Relaxed structures from a DFT study of CCCC adsorbed on Al/Rh-terminated RhAl(110)

They can include metastable forms and reference structures, such as a clean host or a free molecule. Learned potentials proposed many of the starting structures, and made any amorphous part.

A slab (Al32C4Rh32), relaxed in rev-vdW-DF2 with the first 32 atoms held:
68
Lattice="10.3569 0 0 -3.4523 9.7646 0 0 0 22.5" pbc="T T F"
Rh 0.863 1.221 6
Al 3.452 1.221 6
Rh 6.042 1.221 6
Al 8.631 1.221 6
Al 0 3.662 6
Rh 2.589 3.662 6
Al 5.178 3.662 6
Rh 7.768 3.662 6
Rh -0.863 6.103 6
Al 1.726 6.103 6
Rh 4.315 6.103 6
Al 6.905 6.103 6
Al -1.726 8.544 6
Rh 0.863 8.544 6
Al 3.452 8.544 6
Rh 6.042 8.544 6
Al 0 0 8.114
Rh 2.589 0 8.114
Al 5.178 0 8.114
Rh 7.768 0 8.114
Rh -0.863 2.441 8.114
Al 1.726 2.441 8.114
Rh 4.315 2.441 8.114
Al 6.905 2.441 8.114
Al -1.726 4.882 8.114
Rh 0.863 4.882 8.114
Al 3.452 4.882 8.114
Rh 6.042 4.882 8.114
Rh -2.589 7.324 8.114
Al 0 7.324 8.114
Rh 2.589 7.324 8.114
Al 5.179 7.324 8.114
Rh 0.862 1.22 10.203
Al 3.439 1.204 10.226
Rh 6.05 1.204 10.18
Al 0.028 3.65 10.222
Rh 2.589 3.662 10.163
Al 5.151 3.673 10.223
Rh 7.768 3.662 10.224
Rh -0.871 6.119 10.18
Al 1.739 6.12 10.226
Rh 4.316 6.104 10.203
Rh 0.863 8.544 10.189
Rh 6.042 8.544 10.249
Al 8.643 1.225 10.255
Al 6.892 6.099 10.255
Al -1.733 8.528 10.285
Al 3.459 8.56 10.285
Rh 4.249 2.418 12.21
Rh 0.929 4.904 12.21
Rh -0.754 2.374 12.314
Al 6.7 2.481 12.258
Al -1.521 4.843 12.257
Rh 5.931 4.95 12.314
Rh 2.576 7.353 12.269
Rh -0.85 9.735 12.269
Rh 7.874 0.141 12.409
Rh 7.661 7.181 12.41
Al 5.189 0.004 12.455
Al 1.738 2.438 12.463
Al 3.44 4.885 12.463
Al -0.01 7.32 12.455
Al 5.084 7.408 12.469
Al -3.358 9.68 12.47
C 8.03 1.729 13.745
C 7.505 5.593 13.744
C 7.963 2.999 14.045
C 7.571 4.323 14.043

A slab (Al32C4Rh32), relaxed in rev-vdW-DF2 with the first 32 atoms held:
68
Lattice="10.3569 0 0 -3.4523 9.7646 0 0 0 22.5" pbc="T T F"
Rh 0.863 1.221 6
Al 3.452 1.221 6
Rh 6.042 1.221 6
Al 8.631 1.221 6
Al 0 3.662 6
Rh 2.589 3.662 6
Al 5.178 3.662 6
Rh 7.768 3.662 6
Rh -0.863 6.103 6
Al 1.726 6.103 6
Rh 4.315 6.103 6
Al 6.905 6.103 6
Al -1.726 8.544 6
Rh 0.863 8.544 6
Al 3.452 8.544 6
Rh 6.042 8.544 6
Al 0 0 8.114
Rh 2.589 0 8.114
Al 5.178 0 8.114
Rh 7.768 0 8.114
Rh -0.863 2.441 8.114
Al 1.726 2.441 8.114
Rh 4.315 2.441 8.114
Al 6.905 2.441 8.114
Al -1.726 4.882 8.114
Rh 0.863 4.882 8.114
Al 3.452 4.882 8.114
Rh 6.042 4.882 8.114
Rh -2.589 7.324 8.114
Al 0 7.324 8.114
Rh 2.589 7.324 8.114
Al 5.179 7.324 8.114
Rh 0.842 1.226 10.216
Al 3.453 1.209 10.247
Rh 6.045 1.218 10.182
Al 0.021 3.645 10.249
Rh 2.599 3.644 10.186
Rh 7.782 3.649 10.212
Al 5.169 3.658 10.225
Rh -0.856 6.107 10.186
Al 1.742 6.109 10.235
Rh 4.311 6.105 10.175
Al 6.892 6.114 10.215
Al -1.729 8.55 10.248
Rh 0.862 8.545 10.183
Rh 6.043 8.534 10.217
Al 8.64 1.212 10.266
Al 3.457 8.539 10.254
Rh 4.348 2.432 12.249
Rh 0.929 4.877 12.232
Rh 6.034 4.943 12.227
Rh 7.766 0 12.261
Al -1.612 4.871 12.292
Rh 7.775 7.234 12.28
Rh 2.595 7.327 12.258
Rh -0.86 9.741 12.256
Rh -0.757 2.404 12.396
Al 1.792 2.419 12.433
Al 6.923 2.438 12.374
Al 3.485 4.915 12.424
Al 0.022 7.318 12.446
Al 1.729 9.746 12.433
Al 6.918 9.713 12.442
Al 5.082 7.399 12.776
C 8.799 3.41 13.933
C 6.44 6.432 13.896
C 7.142 5.345 14.121
C 8.053 4.354 14.376

A slab (Al32C4Rh32), relaxed in rev-vdW-DF2 with the first 32 atoms held:
68
Lattice="10.3569 0 0 -3.4523 9.7646 0 0 0 22.5" pbc="T T F"
Rh 0.863 1.221 6
Al 3.452 1.221 6
Rh 6.042 1.221 6
Al 8.631 1.221 6
Al 0 3.662 6
Rh 2.589 3.662 6
Al 5.178 3.662 6
Rh 7.768 3.662 6
Rh -0.863 6.103 6
Al 1.726 6.103 6
Rh 4.315 6.103 6
Al 6.905 6.103 6
Al -1.726 8.544 6
Rh 0.863 8.544 6
Al 3.452 8.544 6
Rh 6.042 8.544 6
Al 0 0 8.114
Rh 2.589 0 8.114
Al 5.178 0 8.114
Rh 7.768 0 8.114
Rh -0.863 2.441 8.114
Al 1.726 2.441 8.114
Rh 4.315 2.441 8.114
Al 6.905 2.441 8.114
Al -1.726 4.882 8.114
Rh 0.863 4.882 8.114
Al 3.452 4.882 8.114
Rh 6.042 4.882 8.114
Rh -2.589 7.324 8.114
Al 0 7.324 8.114
Rh 2.589 7.324 8.114
Al 5.179 7.324 8.114
Rh 0.867 1.227 10.188
Al 3.453 1.219 10.227
Rh 6.055 1.211 10.196
Al 8.644 1.222 10.244
Rh 2.587 3.667 10.182
Rh -0.861 6.092 10.19
Al 1.732 6.108 10.239
Rh 4.326 6.09 10.192
Al 6.909 6.108 10.235
Al -1.721 8.542 10.246
Rh 0.868 8.542 10.18
Al 3.45 8.539 10.244
Rh 6.022 8.543 10.197
Al 0.004 3.653 10.255
Al 5.164 3.673 10.253
Rh 7.76 3.66 10.26
Rh 4.286 2.416 12.233
Rh 0.882 4.891 12.244
Rh -2.574 7.316 12.242
Rh 2.594 7.343 12.244
Rh -0.826 9.762 12.249
Rh 7.889 0.007 12.342
Rh -0.757 2.337 12.314
Al 6.77 2.453 12.345
Rh 5.998 5.017 12.332
Al -1.645 4.881 12.427
Al 3.45 4.883 12.441
Al 0.013 7.335 12.44
Al 5.151 7.367 12.443
Al -3.346 9.703 12.437
Al 1.744 9.758 12.439
Al 1.746 2.434 12.457
C 8.062 1.417 13.766
C 7.124 4.723 13.929
C 8.27 2.616 14.206
C 7.911 3.907 14.522

A slab (Al32C4Rh32), relaxed in rev-vdW-DF2 with the first 32 atoms held:
68
Lattice="10.3569 0 0 -3.4523 9.7646 0 0 0 22.5" pbc="T T F"
Rh 0.863 1.221 6
Al 3.452 1.221 6
Rh 6.042 1.221 6
Al 8.631 1.221 6
Al 0 3.662 6
Rh 2.589 3.662 6
Al 5.178 3.662 6
Rh 7.768 3.662 6
Rh -0.863 6.103 6
Al 1.726 6.103 6
Rh 4.315 6.103 6
Al 6.905 6.103 6
Al -1.726 8.544 6
Rh 0.863 8.544 6
Al 3.452 8.544 6
Rh 6.042 8.544 6
Al 0 0 8.114
Rh 2.589 0 8.114
Al 5.178 0 8.114
Rh 7.768 0 8.114
Rh -0.863 2.441 8.114
Al 1.726 2.441 8.114
Rh 4.315 2.441 8.114
Al 6.905 2.441 8.114
Al -1.726 4.882 8.114
Rh 0.863 4.882 8.114
Al 3.452 4.882 8.114
Rh 6.042 4.882 8.114
Rh -2.589 7.324 8.114
Al 0 7.324 8.114
Rh 2.589 7.324 8.114
Al 5.179 7.324 8.114
Rh 0.875 1.215 10.183
Rh 6.037 1.224 10.198
Al 8.627 1.238 10.23
Al 0.011 3.654 10.247
Rh 2.598 3.652 10.183
Rh 7.761 3.666 10.205
Rh -0.869 6.108 10.205
Al 1.708 6.1 10.23
Rh 4.309 6.082 10.181
Rh 0.858 8.547 10.198
Al 3.419 8.567 10.209
Rh 6.059 8.556 10.181
Al 3.463 1.213 10.256
Al 5.19 3.657 10.283
Al 6.926 6.088 10.255
Al -1.718 8.534 10.283
Rh -0.851 2.407 12.247
Rh 0.899 4.882 12.247
Rh 2.616 7.349 12.243
Al 5.16 7.336 12.152
Rh 4.3 9.73 12.244
Rh 4.328 2.419 12.273
Rh -0.838 9.759 12.274
Al 1.74 2.431 12.431
Al -1.639 4.82 12.429
Al 3.487 4.853 12.403
Rh 6.144 4.925 12.372
Rh 7.761 7.213 12.372
Al -3.413 9.741 12.403
Al 6.897 2.434 12.454
Al 0.004 7.332 12.454
Al 5.133 0.032 12.814
C 6.213 6.591 13.797
C 3.086 8.803 13.89
C 4.137 8.059 14.165
C 5.235 7.283 14.32

A slab (Al32C4Rh32), relaxed in rev-vdW-DF2 with the first 32 atoms held:
68
Lattice="10.3569 0 0 -3.4523 9.7646 0 0 0 22.5" pbc="T T F"
Rh 0.863 1.221 6
Al 3.452 1.221 6
Rh 6.042 1.221 6
Al 8.631 1.221 6
Al 0 3.662 6
Rh 2.589 3.662 6
Al 5.178 3.662 6
Rh 7.768 3.662 6
Rh -0.863 6.103 6
Al 1.726 6.103 6
Rh 4.315 6.103 6
Al 6.905 6.103 6
Al -1.726 8.544 6
Rh 0.863 8.544 6
Al 3.452 8.544 6
Rh 6.042 8.544 6
Al 0 0 8.114
Rh 2.589 0 8.114
Al 5.178 0 8.114
Rh 7.768 0 8.114
Rh -0.863 2.441 8.114
Al 1.726 2.441 8.114
Rh 4.315 2.441 8.114
Al 6.905 2.441 8.114
Al -1.726 4.882 8.114
Rh 0.863 4.882 8.114
Al 3.452 4.882 8.114
Rh 6.042 4.882 8.114
Rh -2.589 7.324 8.114
Al 0 7.324 8.114
Rh 2.589 7.324 8.114
Al 5.179 7.324 8.114
Rh 0.86 1.216 10.181
Al 3.446 1.225 10.247
Rh 6.046 1.226 10.193
Al 8.632 1.222 10.243
Al 0.006 3.657 10.247
Rh 2.593 3.667 10.181
Al 5.178 3.66 10.243
Rh 7.763 3.657 10.193
Rh -0.86 6.109 10.193
Al 1.725 6.101 10.243
Rh 4.32 6.109 10.221
Al 6.924 6.089 10.236
Al -1.725 8.546 10.243
Rh 0.86 8.538 10.193
Rh 6.037 8.538 10.222
Al 3.433 8.558 10.236
Rh 9.495 2.408 12.252
Rh 4.314 2.474 12.252
Rh 0.895 4.892 12.252
Rh 6.146 4.895 12.322
Rh 7.79 7.221 12.322
Rh 2.567 7.426 12.322
Rh -0.895 9.755 12.252
Rh 4.211 9.752 12.323
Al 5.088 0.064 12.426
Al 1.726 2.441 12.413
Al -1.635 4.818 12.426
Al 3.467 4.903 12.418
Al 5.179 7.323 12.353
Al 6.89 9.744 12.418
Al 6.905 2.441 12.485
Al 0 7.324 12.485
C 6.575 6.337 13.797
C 3.783 8.31 13.797
C 5.72 6.94 14.574
C 4.637 7.706 14.574
